Relaxed surfaces of Ba2GaBiO6 (Fm-3m)

Miller indices refer to the conventional cell with roughly a = 8.2 Å. A slab's termination, or an adsorbate's site, needn't be the most stable one. Unless it was free, the lattice is the bulk crystal's, which may come from another functional.

A (311) slab (20 Ba, 10 Bi, 10 Ga and 60 O atoms), relaxed in r2SCAN with the first 38 atoms held:
100
Lattice="5.8159 0 0 0 19.2892 0 0 0 28.1996" pbc="T T F"
O 1.418 1.283 12.225
O 4.398 1.283 12.225
Ba 2.908 6.137 12.24
O 1.49 10.927 12.225
O 4.326 10.927 12.225
Ba 0 15.782 12.24
O 0 6.116 12.286
O 2.908 15.76 12.286
Bi 2.908 2.63 12.86
Bi 0 12.275 12.86
O 2.908 8.789 13.434
O 0 18.434 13.434
O 1.418 3.978 13.495
O 4.398 3.978 13.495
Ba 0 8.768 13.48
O 1.49 13.623 13.495
O 4.326 13.623 13.495
Ba 2.908 18.412 13.48
Ga 0 5.261 14.1
Ga 2.908 14.905 14.1
Ba 0 1.754 14.72
O 1.418 6.543 14.704
O 4.398 6.543 14.704
Ba 2.908 11.398 14.72
O 1.49 16.188 14.704
O 4.326 16.188 14.704
O 2.908 1.732 14.766
O 0 11.377 14.766
Bi 2.908 7.891 15.34
Bi 0 17.536 15.34
O 0 4.406 15.914
O 2.908 14.05 15.914
Ba 2.908 4.384 15.96
O 1.418 9.239 15.975
O 4.398 9.239 15.975
Ba 0 14.029 15.96
O 1.49 18.883 15.975
O 4.326 18.883 15.975
Bi 5.812 2.53 7.479
O 5.714 13.008 8.042
O 4.458 12.431 8.452
Ba 0.004 17.588 8.527
O 5.802 0.8 8.565
O 1.563 3.183 8.636
O 4.257 3.201 8.64
O 0.006 8.089 8.562
O 2.914 17.719 8.552
Ba 2.892 8.035 8.698
Ga 2.902 4.382 9.31
Ga 0.005 14.216 9.412
Ba 2.913 0.937 9.648
O 1.467 15.303 9.614
O 1.58 5.73 9.703
O 4.208 5.75 9.713
Ba 5.771 10.492 9.724
O 4.49 15.418 9.732
O 2.843 10.385 9.849
Bi 5.81 7.007 10.304
Bi 2.907 16.701 10.32
Ba 2.945 12.92 10.777
O 0.073 13.143 10.915
O 1.33 18.089 10.924
O 4.439 18.125 10.941
O 2.908 3.513 11.003
Ba 0 3.596 11.01
O 4.334 8.338 11.045
O 1.484 8.288 11.076
Ga 2.883 9.609 11.568
Ga 5.81 19.235 11.778
Ga 0.006 10.576 16.422
Ga 2.932 0.912 16.631
O 4.332 2.233 17.124
O 1.482 2.183 17.154
Ba 0 6.925 17.19
O 2.908 7.008 17.196
O 1.377 11.685 17.259
O 4.486 11.721 17.276
O 5.742 16.668 17.284
Ba 2.871 16.89 17.423
Bi 0.006 3.514 17.896
Bi 2.909 13.11 17.88
O 2.973 0.136 18.351
Ba 0.045 0.029 18.475
O 1.609 4.771 18.486
O 4.236 4.791 18.497
O 1.326 14.392 18.468
Ba 2.903 9.585 18.551
O 4.349 14.507 18.585
Ga 5.811 15.594 18.787
Ga 2.913 6.139 18.89
Ba 2.924 2.486 19.502
O 5.81 2.432 19.637
O 1.558 7.32 19.559
O 4.253 7.339 19.564
O 0.013 9.722 19.634
O 2.902 12.091 19.647
Ba 5.812 12.222 19.672
O 1.358 17.379 19.747
O 0.102 16.803 20.158
Bi 0.003 7.991 20.721

A (311) slab (10 Ba, 5 Bi, 5 Ga and 30 O atoms), relaxed in r2SCAN with the first 20 atoms held:
50
Lattice="5.8159 0 0 -2.908 9.6446 0 0 0 27.6255" pbc="T T F"
Ga 0 0 11.62
O 1.418 1.283 12.225
O 4.398 1.283 12.225
Ba 2.908 6.137 12.24
O 0 6.116 12.286
Bi 2.908 2.63 12.86
O 2.908 8.789 13.434
O 1.418 3.978 13.495
O 4.398 3.978 13.495
Ba 0 8.768 13.48
Ga 0 5.261 14.1
Ba 0 1.754 14.72
O -1.418 6.543 14.704
O 1.418 6.543 14.704
O 2.908 1.732 14.766
Bi 2.908 7.891 15.34
O 0 4.406 15.914
Ba 2.908 4.384 15.96
O -1.418 9.239 15.975
O 1.418 9.239 15.975
Bi 0 2.38 7.598
O 0 8.099 8.49
O 1.561 3.228 8.604
O 4.252 3.227 8.601
Ba 2.908 7.903 8.583
O 0 0.848 8.974
Ga 2.908 4.382 9.31
Ba 2.908 0.92 9.715
O -1.599 5.765 9.711
O 1.6 5.766 9.712
Bi 0 7.054 10.262
O -1.532 8.488 10.902
O 1.531 8.489 10.902
Ba 0 3.596 11.016
O 2.909 3.55 11.002
Ga 2.947 0.901 16.626
O 4.366 2.213 17.104
O 1.567 2.276 17.183
O 2.868 7.048 17.297
Ba -0.039 7.217 17.39
Bi 0.003 3.523 17.867
O 2.97 0.148 18.357
Ba 0.051 0.022 18.451
O 4.159 4.701 18.513
O 1.326 5.006 18.616
Ga 2.876 5.943 18.798
O 0.006 2.436 19.601
Ba 2.934 2.403 19.556
O -1.528 7.764 19.766
O 3.036 7.203 20.137

A (110) slab (8 Ba, 4 Bi, 4 Ga and 24 O atoms), relaxed in r2SCAN:
40
Lattice="5.8159 0 0 0 8.2249 0 0 0 27.5036" pbc="T T F"
O 1.293 0 8.063
O 4.523 0 8.063
Bi 2.908 0 9.193
O 2.908 2.35 9.2
O 2.908 5.875 9.2
Ba 0 1.922 9.273
Ba 0 6.303 9.273
Ga 2.908 4.112 9.708
O 1.396 4.112 10.787
O 4.42 4.112 10.787
O 1.466 0 10.874
O 4.35 0 10.874
Ga 0 0 12.248
O 0 1.998 12.282
Ba 2.908 1.987 12.293
Bi 0 4.112 12.322
O 0 6.227 12.282
Ba 2.908 6.238 12.293
O 1.408 0 13.725
O 4.408 0 13.725
O 1.5 4.112 13.778
O 4.316 4.112 13.778
Bi 2.908 0 15.182
Ba 0 2.126 15.21
O 2.908 2.114 15.222
Ba 0 6.099 15.21
O 2.908 6.111 15.222
Ga 2.908 4.112 15.256
O 1.442 4.112 16.629
O 4.374 4.112 16.629
O 1.512 0 16.717
O 4.304 0 16.717
Ga 0 0 17.796
Ba 2.908 2.19 18.231
Ba 2.908 6.035 18.231
O 0 1.762 18.304
Bi 0 4.112 18.31
O 0 6.463 18.304
O 1.615 4.112 19.44
O 4.201 4.112 19.44

A (210) slab (12 Ba, 6 Bi, 6 Ga and 36 O atoms), relaxed in r2SCAN:
60
Lattice="8.2249 0 0 -4.1125 9.1958 0 0 0 26.8803" pbc="T T F"
O 0.008 1.72 7.95
Ba -2.019 6.521 8.133
O 5.865 3.711 8.456
O 2.318 3.362 8.793
Bi 0.104 3.478 8.8
O 4.276 8.167 8.859
Ga 4.13 3.711 9.134
O -0.188 8.24 9.071
O 0.028 5.399 9.285
Ba 6.153 0.607 9.405
Ba 2.051 0.79 9.772
O 4.169 5.371 9.927
O 4.323 2.453 10.524
Bi 4.064 7.326 10.698
Ga 0.008 7.471 10.75
O -0.051 2.832 10.758
O -2.025 7.195 10.785
O 1.982 7.405 10.76
O 0.004 0.099 11.542
Ba -2.024 4.564 11.633
Ba 2.032 4.621 11.61
O -0.039 9.081 11.84
O 0.05 6.269 12.315
O 2.03 1.892 12.421
Ga -0.005 1.804 12.49
Bi 4.133 1.824 12.544
O 6.227 1.831 12.642
O 4.011 6.478 12.624
O 4.09 3.77 13.338
Ba -2.106 8.249 13.437
Ba 2.106 8.303 13.443
O 0.022 3.586 13.542
O -2.115 5.525 14.238
O 0.101 0.879 14.256
Bi -0.021 5.533 14.337
Ga 4.117 5.553 14.39
O 2.082 5.465 14.459
O 4.063 1.088 14.565
O 0.039 7.472 15.04
Ba 6.136 2.793 15.247
Ba 2.081 2.736 15.271
O 4.109 7.258 15.338
O 6.138 0.162 16.095
O 4.163 4.524 16.122
O -1.982 9.147 16.12
Ga -0.008 9.081 16.131
Bi 0.048 0.031 16.183
O -0.21 4.903 16.356
O -0.056 1.985 16.953
Ba 2.062 6.567 17.109
Ba -2.041 6.75 17.475
O 4.085 1.958 17.595
Ga -0.018 3.646 17.747
O 0.188 8.313 17.809
O 3.949 8.386 18.021
Bi 4.009 3.879 18.08
O 1.794 3.994 18.088
O 6.472 3.646 18.424
Ba 6.131 0.836 18.747
O 4.105 5.637 18.93

A (100) slab (6 Ba, 3 Bi, 3 Ga and 18 O atoms), relaxed in r2SCAN with the first 10 atoms held:
30
Lattice="5.8159 0 0 0 5.8159 0 0 0 26.132" pbc="T T F"
O 2.908 2.908 12.012
O 0 0 12.114
Ba 2.908 0 12.063
Ba 0 2.908 12.063
Ga 0 0 14.119
O 1.418 1.418 14.119
O 4.398 1.418 14.119
Bi 2.908 2.908 14.119
O 1.418 4.398 14.119
O 4.398 4.398 14.119
O 0 0 7.907
O 2.908 2.908 8.002
Ba 2.908 0 8.085
Ba 0 2.908 8.085
Ga 2.908 2.908 9.925
Bi 0 0 10.01
O 1.486 1.486 9.975
O 4.33 1.486 9.975
O 1.486 4.33 9.975
O 4.33 4.33 9.975
O 0 0 16.169
Ba 2.908 0 16.221
Ba 0 2.908 16.221
O 2.908 2.908 16.21
Ga 2.908 2.908 18.136
O 1.516 1.516 18.189
O 4.3 1.516 18.189
O 1.516 4.3 18.189
O 4.3 4.3 18.189
Bi 0 0 18.263
